Relaxed structures: Pnna BiTaO4(010) on Pnma LaFeO3(110)

2 cells of BiTaO4(010) on 1 of LaFeO3(110), with [100] along [001]; the film is strained by −1.8% and −3.4% in the plane and +1.5% along its normal. The learned potential PET-MAD placed the film on the substrate, for up to three pairs of terminations. DFT then relaxed up to 6 Å on each side of the interface, with the rest of the substrate held and the rest of the film rigid, and the same atoms of each slab alone.

The interface (16 Bi, 16 Fe, 16 La, 112 O and 16 Ta atoms), relaxed in r2SCAN+rVV10:
176
Lattice="5.5332 0 0 0 9.5853 0 0 0 56" pbc="T T F"
O 0.111 7.269 6.775
La 5.381 9.5 7.14
O 3.012 9.464 7.343
O 4.546 2.182 7.474
Fe 2.95 1.549 8.303
Fe 5.515 6.405 8.305
O 1.145 0.706 8.998
O 4.364 5.298 9.219
O 2.365 3.113 9.276
O 1.512 5.967 9.299
O 5.136 8.032 9.34
La 2.701 8.11 9.284
La 5.481 3.055 9.382
O 3.94 0.872 9.791
Fe 2.755 4.779 10.245
Fe 5.526 0.03 10.506
O 1.535 8.691 11.262
O 0.368 1.65 11.542
O 4.013 3.743 11.478
La 0 6.427 11.464
O 3.12 6.393 11.522
O 1.257 4.329 11.559
La 2.771 1.609 11.708
O 4.332 8.885 11.883
Fe 0 3.223 12.648
Fe 2.767 8.016 12.648
O 1.206 7.066 13.45
La 2.731 4.914 13.643
O 2.353 0.07 13.715
O 4.328 2.062 13.747
O 1.561 2.781 13.809
O 5.12 4.773 13.842
La 5.498 9.514 13.914
O 3.972 7.362 14.107
Fe 2.767 1.62 14.909
Fe 0 6.412 14.909
O 1.561 5.463 15.711
La 0.035 3.31 15.904
O 3.972 0.459 16.008
O 0.413 8.052 15.976
O 1.206 1.177 16.071
O 3.18 3.17 16.103
La 2.802 7.911 16.175
O 4.328 5.759 16.368
Fe 0 0.017 17.17
Fe 2.767 4.809 17.17
O 1.206 3.86 17.972
La 2.731 1.707 18.165
O 2.353 6.449 18.237
O 4.328 8.441 18.27
O 1.561 9.16 18.332
O 5.12 1.567 18.364
La 5.498 6.308 18.436
O 3.972 4.156 18.629
Fe 0.011 3.199 19.432
Fe 2.777 8.016 19.457
O 1.595 2.294 20.157
La 5.525 0.044 20.369
O 4.063 6.905 20.479
O 0.354 4.833 20.575
La 2.745 4.838 20.575
O 3.138 9.566 20.637
O 1.296 7.47 20.674
O 4.353 2.465 20.868
Fe 2.755 1.655 21.686
Fe 5.508 6.503 21.877
O 1.116 0.807 22.299
O 2.299 3.383 22.521
O 4.175 5.383 22.743
La 2.674 8.184 22.746
La 5.429 3.246 22.791
O 5.07 8.19 22.767
O 1.459 5.962 23.098
O 3.802 0.952 23.294
Fe 0.062 0.269 23.739
Fe 2.728 4.765 23.766
O 0.442 2 24.72
O 1.524 8.996 24.67
O 3.465 3.656 24.991
La 2.664 1.393 25.643
Bi 5.396 3.731 26.318
Bi 5.431 8.102 26.304
O 4.615 6.335 27.042
O 1.688 7.482 27.083
O 4.448 2.067 27.178
O 1.625 2.714 27.195
O 2.907 0.145 28.088
O 0.074 9.231 28.136
O 2.876 4.886 28.435
O 0.044 4.297 28.477
Ta 1.879 8.285 28.847
Ta 4.554 1.132 28.924
Ta 4.562 5.886 28.931
Ta 1.849 3.45 28.971
O 0.538 6.885 29.512
O 3.341 7.33 29.533
O 0.539 1.952 29.644
O 3.292 2.428 29.709
O 1.403 9.041 30.638
O 4.153 0.235 30.663
O 1.422 4.176 30.774
O 4.23 5.167 30.79
Bi 2.317 0.972 31.85
Bi 2.317 5.764 31.85
Bi 5.061 3.521 31.861
Bi 5.061 8.314 31.861
O 3.215 4.249 33.032
O 3.215 9.041 33.032
O 0.471 0.214 33.052
O 0.471 5.007 33.052
O 4.475 2.276 34.137
O 4.475 7.069 34.137
O 1.708 2.207 34.164
O 1.708 6.999 34.164
Ta 0.2 1.062 34.834
Ta 2.965 3.46 34.847
Ta 0.2 5.854 34.834
Ta 2.965 8.253 34.847
O 4.47 4.608 35.523
O 1.704 4.667 35.55
O 4.47 9.4 35.523
O 1.704 9.46 35.55
O 3.238 2.611 36.631
O 3.238 7.404 36.631
O 0.449 1.853 36.651
O 0.449 6.645 36.651
Bi 2.294 1.124 37.82
Bi 5.08 3.37 37.828
Bi 2.294 5.917 37.82
Bi 5.08 8.163 37.828
O 4.138 1.882 39.017
O 1.397 2.644 38.999
O 4.138 6.675 39.017
O 1.397 7.437 38.999
O 0.138 4.619 40.103
O 2.9 4.683 40.132
O 0.138 9.412 40.103
O 2.9 9.476 40.132
Ta 4.41 1.034 40.799
Ta 1.644 3.427 40.817
Ta 4.41 5.827 40.799
Ta 1.644 8.22 40.817
O 2.899 2.218 41.517
O 0.129 2.291 41.486
O 2.899 7.01 41.517
O 0.129 7.084 41.486
O 4.164 0.249 42.619
O 1.375 4.277 42.602
O 4.164 5.042 42.619
O 1.375 9.069 42.602
Bi 2.317 0.972 43.787
Bi 5.061 3.521 43.798
Bi 2.317 5.764 43.787
Bi 5.061 8.314 43.798
O 0.42 0.29 44.945
O 3.126 4.122 44.863
O 0.42 5.083 44.945
O 3.126 8.914 44.863
O 3.977 1.933 46.008
O 3.977 6.726 46.008
O 1.217 2.493 46.083
O 1.217 7.286 46.083
Ta 5.469 1.021 46.737
Ta 2.799 3.351 46.697
Ta 5.469 5.814 46.737
Ta 2.799 8.143 46.697
O 4.489 4.301 47.208
O 4.489 9.094 47.208
O 1.816 0.16 47.313
O 1.816 4.953 47.313
O 2.77 2.68 48.526
O 2.77 7.473 48.526
O 0.103 1.591 48.605
O 0.103 6.383 48.605
Bi 1.951 0.964 49.244
Bi 1.951 5.757 49.244

The strained slab of Pnna BiTaO4(010) alone (16 Bi, 64 O and 16 Ta atoms), relaxed in r2SCAN+rVV10:
96
Lattice="5.5332 0 0 0 9.5853 0 0 0 35.84" pbc="T T F"
Bi 5.384 3.529 6.511
Bi 5.384 8.321 6.511
O 1.715 2.908 7.124
O 1.715 7.7 7.124
O 4.594 1.784 7.194
O 4.594 6.576 7.194
O 5.526 4.318 8.44
O 5.526 9.111 8.44
O 2.869 0.187 8.517
O 2.868 4.98 8.517
Ta 4.55 1.151 9.047
Ta 1.879 3.476 8.995
Ta 4.55 5.944 9.048
Ta 1.879 8.268 8.995
O 0.615 1.984 9.645
O 0.615 6.776 9.645
O 3.384 2.566 9.722
O 3.384 7.358 9.723
O 1.399 4.202 10.794
O 1.399 8.995 10.794
O 4.225 0.368 10.874
O 4.225 5.16 10.874
Bi 2.302 0.971 11.944
Bi 2.302 5.764 11.944
Bi 5.046 3.521 11.955
Bi 5.046 8.313 11.955
O 0.456 0.214 13.147
O 3.2 4.248 13.127
O 0.456 5.006 13.147
O 3.2 9.041 13.127
O 4.46 2.276 14.232
O 4.46 7.068 14.232
O 1.693 2.206 14.258
O 1.693 6.999 14.258
Ta 0.184 1.061 14.928
Ta 2.95 3.46 14.942
Ta 0.184 5.854 14.928
Ta 2.95 8.252 14.942
O 4.454 4.607 15.617
O 1.689 4.667 15.644
O 4.454 9.4 15.617
O 1.689 9.459 15.644
O 0.434 1.852 16.745
O 3.223 2.611 16.726
O 0.434 6.645 16.745
O 3.223 7.403 16.726
Bi 2.279 1.123 17.914
Bi 5.065 3.37 17.922
Bi 2.279 5.916 17.914
Bi 5.065 8.163 17.922
O 4.123 1.882 19.112
O 1.382 2.644 19.094
O 4.123 6.675 19.112
O 1.382 7.437 19.094
O 0.122 4.619 20.198
O 2.885 4.683 20.226
O 0.122 9.411 20.198
O 2.885 9.475 20.226
Ta 4.395 1.034 20.893
Ta 1.629 3.427 20.911
Ta 4.395 5.827 20.893
Ta 1.629 8.22 20.911
O 2.884 2.217 21.611
O 0.114 2.291 21.58
O 2.884 7.01 21.611
O 0.114 7.083 21.58
O 4.149 0.249 22.713
O 1.36 4.276 22.696
O 4.149 5.041 22.713
O 1.36 9.069 22.696
Bi 2.302 0.971 23.882
Bi 5.046 3.521 23.893
Bi 2.302 5.764 23.882
Bi 5.046 8.313 23.893
O 0.405 0.29 25.04
O 3.11 4.121 24.957
O 0.405 5.082 25.04
O 3.11 8.914 24.957
O 3.962 1.933 26.103
O 3.962 6.725 26.103
O 1.202 2.493 26.177
O 1.202 7.285 26.177
Ta 5.454 1.021 26.832
Ta 2.784 3.35 26.792
Ta 5.454 5.814 26.832
Ta 2.784 8.143 26.792
O 4.473 4.301 27.302
O 4.473 9.093 27.302
O 1.8 0.16 27.407
O 1.8 4.952 27.407
O 2.755 2.68 28.621
O 2.755 7.472 28.621
O 0.088 1.59 28.7
O 0.088 6.383 28.7
Bi 1.935 0.964 29.339
Bi 1.935 5.757 29.339

The interface (16 Bi, 16 Fe, 16 La, 112 O and 16 Ta atoms), relaxed in r2SCAN+rVV10:
176
Lattice="5.5332 0 0 0 9.5853 0 0 0 56" pbc="T T F"
O 0.411 5.012 6.94
La 2.684 4.854 7.044
O 3.779 2.692 7.089
O 3.648 6.922 7.143
Fe 5.276 6.367 7.995
Fe 2.76 1.721 8.204
O 1.377 0.604 8.605
La 2.789 8.087 9.02
La 5.369 3.13 9.069
O 2.19 3.289 9.129
O 1.572 6.026 9.143
O 5.236 7.93 9.148
O 4.27 5.21 9.171
O 4.043 0.959 9.368
Fe 0.058 0.035 10.119
Fe 2.694 4.833 10.257
O 1.525 8.719 11.05
O 0.394 1.682 11.201
La 0.035 6.523 11.206
O 3.94 3.666 11.319
O 1.192 4.404 11.42
O 3.139 6.413 11.38
La 2.799 1.53 11.496
O 4.295 8.959 11.586
Fe 0 3.223 12.433
Fe 2.767 8.016 12.433
O 1.206 7.066 13.235
La 2.731 4.914 13.428
O 2.353 0.07 13.5
O 4.328 2.062 13.532
O 1.561 2.781 13.595
O 5.12 4.773 13.627
La 5.498 9.514 13.699
O 3.972 7.362 13.892
Fe 2.767 1.62 14.694
Fe 0 6.412 14.694
O 1.561 5.463 15.496
La 0.035 3.31 15.689
O 3.972 0.459 15.793
O 0.413 8.052 15.761
O 1.206 1.177 15.856
O 3.18 3.17 15.888
La 2.802 7.911 15.96
O 4.328 5.759 16.153
Fe 0 0.017 16.955
Fe 2.767 4.809 16.955
O 1.206 3.86 17.757
La 2.731 1.707 17.95
O 2.353 6.449 18.022
O 5.12 1.567 18.149
O 4.328 8.441 18.055
O 1.561 9.16 18.117
La 5.498 6.308 18.221
O 3.972 4.156 18.415
Fe 0.003 3.197 19.218
Fe 2.754 8.005 19.227
O 1.575 2.274 20.053
La 0.03 0.114 20.186
O 0.347 4.828 20.291
O 3.914 6.803 20.296
O 1.146 7.566 20.298
La 2.765 4.694 20.408
O 3.156 9.567 20.463
O 4.368 2.501 20.672
Fe 5.439 6.419 21.483
Fe 2.861 1.645 21.605
O 1.257 0.731 22.361
O 1.576 6.01 22.383
O 5.013 8.12 22.364
O 2.447 3.364 22.461
La 2.621 8.114 22.476
O 4.384 5.2 22.647
La 0.081 3.185 22.663
O 4.101 1.11 23.127
Fe 5.489 9.535 23.505
Fe 2.639 5.066 23.587
O 3.177 6.666 24.529
O 1.163 4.365 24.621
O 0.979 8.475 24.588
La 0.015 6.284 25.303
Bi 2.897 3.205 26.124
Bi 2.845 8.375 26.145
O 3.788 1.498 26.9
O 1.144 2.494 26.901
O 1.266 7.259 26.997
O 4.006 6.779 27.084
O 2.701 4.317 27.935
O 5.396 4.718 27.943
O 2.635 9.024 28.247
O 5.361 9.383 28.181
Ta 3.776 0.936 28.742
Ta 0.931 3.314 28.667
Ta 3.803 5.755 28.742
Ta 0.931 8.042 28.805
O 2.324 1.98 29.364
O 5.078 2.276 29.394
O 2.306 6.628 29.469
O 5.088 6.989 29.608
O 1.379 4.106 30.447
O 4.151 4.823 30.487
O 4.085 0.156 30.592
O 1.347 8.826 30.558
Bi 0.434 0.79 31.68
Bi 3.224 3.34 31.691
Bi 0.434 5.583 31.68
Bi 3.224 8.132 31.691
O 2.28 0.033 32.883
O 5.07 4.067 32.863
O 2.28 4.825 32.883
O 5.07 8.86 32.863
O 1.043 2.025 33.994
O 3.81 2.094 33.968
O 1.043 6.818 33.994
O 3.81 6.887 33.968
Ta 2.552 0.88 34.664
Ta 5.319 3.279 34.678
Ta 2.552 5.673 34.664
Ta 5.319 8.071 34.678
O 3.815 4.426 35.353
O 1.048 4.485 35.38
O 3.815 9.219 35.353
O 1.048 9.278 35.38
O 2.303 1.671 36.481
O 5.047 2.429 36.462
O 2.303 6.464 36.481
O 5.047 7.222 36.462
Bi 0.458 0.942 37.65
Bi 3.205 3.189 37.658
Bi 0.458 5.735 37.65
Bi 3.205 7.981 37.658
O 4.147 1.701 38.848
O 1.354 2.463 38.83
O 4.147 6.493 38.848
O 1.354 7.255 38.83
O 2.614 4.438 39.934
O 2.614 9.23 39.934
O 5.385 4.502 39.962
O 5.385 9.294 39.962
Ta 3.875 0.853 40.629
Ta 1.108 3.246 40.647
Ta 3.875 5.645 40.629
Ta 1.108 8.039 40.647
O 5.386 2.036 41.347
O 2.622 2.11 41.316
O 5.386 6.829 41.347
O 2.622 6.902 41.316
O 4.121 0.067 42.449
O 1.377 4.095 42.432
O 4.121 4.86 42.449
O 1.377 8.887 42.432
Bi 0.434 0.79 43.618
Bi 3.224 3.34 43.629
Bi 0.434 5.583 43.618
Bi 3.224 8.132 43.629
O 5.159 3.94 44.693
O 5.159 8.733 44.693
O 2.332 0.109 44.776
O 2.332 4.901 44.776
O 4.308 1.752 45.839
O 4.308 6.544 45.839
O 1.534 2.312 45.913
O 1.534 7.104 45.913
Ta 5.485 3.169 46.528
Ta 5.485 7.962 46.528
Ta 2.816 0.84 46.568
Ta 2.816 5.632 46.568
O 3.796 4.12 47.038
O 3.796 8.912 47.038
O 0.936 4.771 47.143
O 0.936 9.564 47.143
O 2.648 1.409 48.436
O 5.515 2.498 48.357
O 2.648 6.202 48.436
O 5.515 7.291 48.357
Bi 0.801 0.783 49.075
Bi 0.801 5.575 49.075

The interface (16 Bi, 16 Fe, 16 La, 112 O and 16 Ta atoms), relaxed in r2SCAN+rVV10:
176
Lattice="5.5332 0 0 0 9.5853 0 0 0 56" pbc="T T F"
O 5.285 5.746 6.747
La 3.23 5.103 7.02
O 3.803 2.833 7.381
O 2.238 7.223 7.413
Fe 0.538 6.742 8.021
Fe 2.805 1.77 8.449
O 1.461 0.587 8.831
O 4.012 5.287 9.201
O 5.323 7.962 9.243
La 5.392 3.29 9.433
O 1.213 5.622 9.394
La 2.942 8.13 9.381
O 4.103 0.93 9.545
O 2.202 3.078 9.625
Fe 0.156 0.099 10.252
Fe 2.648 4.796 10.411
O 1.522 8.723 11.247
O 0.378 1.684 11.434
La 0.009 6.507 11.394
O 4.024 3.74 11.514
O 3.087 6.439 11.504
La 2.825 1.569 11.694
O 1.229 4.407 11.713
O 4.292 8.917 11.763
Fe 0 3.223 12.65
Fe 2.767 8.016 12.65
O 1.206 7.066 13.452
La 2.731 4.914 13.645
O 2.353 0.07 13.717
O 4.328 2.062 13.749
O 1.561 2.781 13.812
O 5.12 4.773 13.844
La 5.498 9.514 13.916
O 3.972 7.362 14.109
Fe 2.767 1.62 14.911
Fe 0 6.412 14.911
O 1.561 5.463 15.713
La 0.035 3.31 15.906
O 3.972 0.459 16.01
O 0.413 8.052 15.978
O 1.206 1.177 16.073
O 3.18 3.17 16.105
La 2.802 7.911 16.177
O 4.328 5.759 16.37
Fe 0 0.017 17.172
Fe 2.767 4.809 17.172
O 1.206 3.86 17.974
La 2.731 1.707 18.168
O 2.353 6.449 18.239
O 4.328 8.441 18.272
O 1.561 9.16 18.334
O 5.12 1.567 18.366
La 5.498 6.308 18.438
O 3.972 4.156 18.631
Fe 0 3.188 19.446
Fe 2.793 8.028 19.454
O 1.548 2.267 20.275
O 4.066 6.858 20.346
La 0.007 0.091 20.427
La 2.736 4.736 20.547
O 0.38 4.82 20.527
O 3.137 0.001 20.676
O 1.319 7.454 20.67
O 4.309 2.534 20.918
Fe 5.474 6.451 21.691
Fe 2.777 1.664 21.864
O 4.083 5.357 22.409
O 5 8.155 22.51
O 1.175 0.744 22.578
O 2.318 3.377 22.795
La 2.576 8.094 22.761
La 5.476 3.267 22.854
O 1.208 5.825 23.142
O 3.982 1.034 23.331
Fe 5.422 9.535 23.721
Fe 2.917 5.045 23.794
O 3.291 6.827 24.636
O 4.365 4.186 24.774
O 0.897 8.462 24.821
La 5.523 6.237 25.428
Bi 2.776 3.317 26.44
Bi 2.62 8.384 26.46
O 1.932 1.495 27.093
O 4.551 2.451 27.092
O 1.79 6.518 27.077
O 4.533 7.372 27.129
O 0.943 4.193 28.109
O 3.565 4.61 28.066
O 1.042 8.915 28.251
O 3.666 9.437 28.415
Ta 4.985 3.224 28.794
Ta 2.159 0.95 28.921
Ta 2.125 5.707 28.894
Ta 5 8.065 28.876
O 0.436 1.761 29.518
O 3.231 2.371 29.513
O 0.464 6.524 29.526
O 3.308 7.013 29.511
O 4.803 4.058 30.635
O 2.045 4.845 30.685
O 2.082 0.126 30.77
O 4.873 8.744 30.75
Bi 0.203 0.757 31.876
Bi 2.946 3.306 31.887
Bi 0.203 5.55 31.876
Bi 2.946 8.099 31.887
O 3.889 -0.001 33.079
O 1.1 4.034 33.059
O 3.889 4.792 33.079
O 1.1 8.826 33.059
O 5.126 1.992 34.19
O 2.36 2.061 34.163
O 5.126 6.784 34.19
O 2.36 6.854 34.163
Ta 3.618 0.847 34.86
Ta 0.85 3.245 34.874
Ta 3.618 5.639 34.86
Ta 0.85 8.038 34.874
O 2.354 4.393 35.549
O 2.354 9.185 35.549
O 5.122 4.452 35.576
O 5.122 9.245 35.576
O 3.867 1.638 36.677
O 1.123 2.396 36.658
O 3.867 6.43 36.677
O 1.123 7.189 36.658
Bi 0.179 0.909 37.846
Bi 0.179 5.702 37.846
Bi 2.965 3.155 37.854
Bi 2.965 7.948 37.854
O 2.023 1.667 39.044
O 4.816 2.429 39.026
O 2.023 6.46 39.044
O 4.816 7.222 39.026
O 3.556 4.404 40.13
O 3.556 9.197 40.13
O 0.785 4.468 40.158
O 0.785 9.261 40.158
Ta 2.295 0.819 40.825
Ta 5.062 3.212 40.843
Ta 2.295 5.612 40.825
Ta 5.062 8.005 40.843
O 0.784 2.003 41.543
O 3.548 2.076 41.512
O 0.784 6.795 41.543
O 3.548 6.869 41.512
O 2.049 0.034 42.645
O 4.793 4.061 42.628
O 2.049 4.827 42.645
O 4.793 8.854 42.628
Bi 0.203 0.757 43.814
Bi 2.946 3.306 43.825
Bi 0.203 5.55 43.814
Bi 2.946 8.099 43.825
O 1.01 3.907 44.889
O 1.01 8.699 44.889
O 3.838 0.075 44.972
O 3.838 4.868 44.972
O 1.862 1.718 46.035
O 1.862 6.511 46.035
O 4.636 2.278 46.109
O 4.636 7.071 46.109
Ta 0.684 3.135 46.724
Ta 0.684 7.928 46.724
Ta 3.354 0.806 46.764
Ta 3.354 5.599 46.764
O 2.373 4.086 47.234
O 2.373 8.879 47.234
O 5.234 4.738 47.339
O 5.234 9.53 47.339
O 3.521 1.376 48.632
O 0.655 2.465 48.553
O 3.521 6.168 48.632
O 0.655 7.258 48.553
Bi 5.369 0.75 49.271
Bi 5.369 5.542 49.271
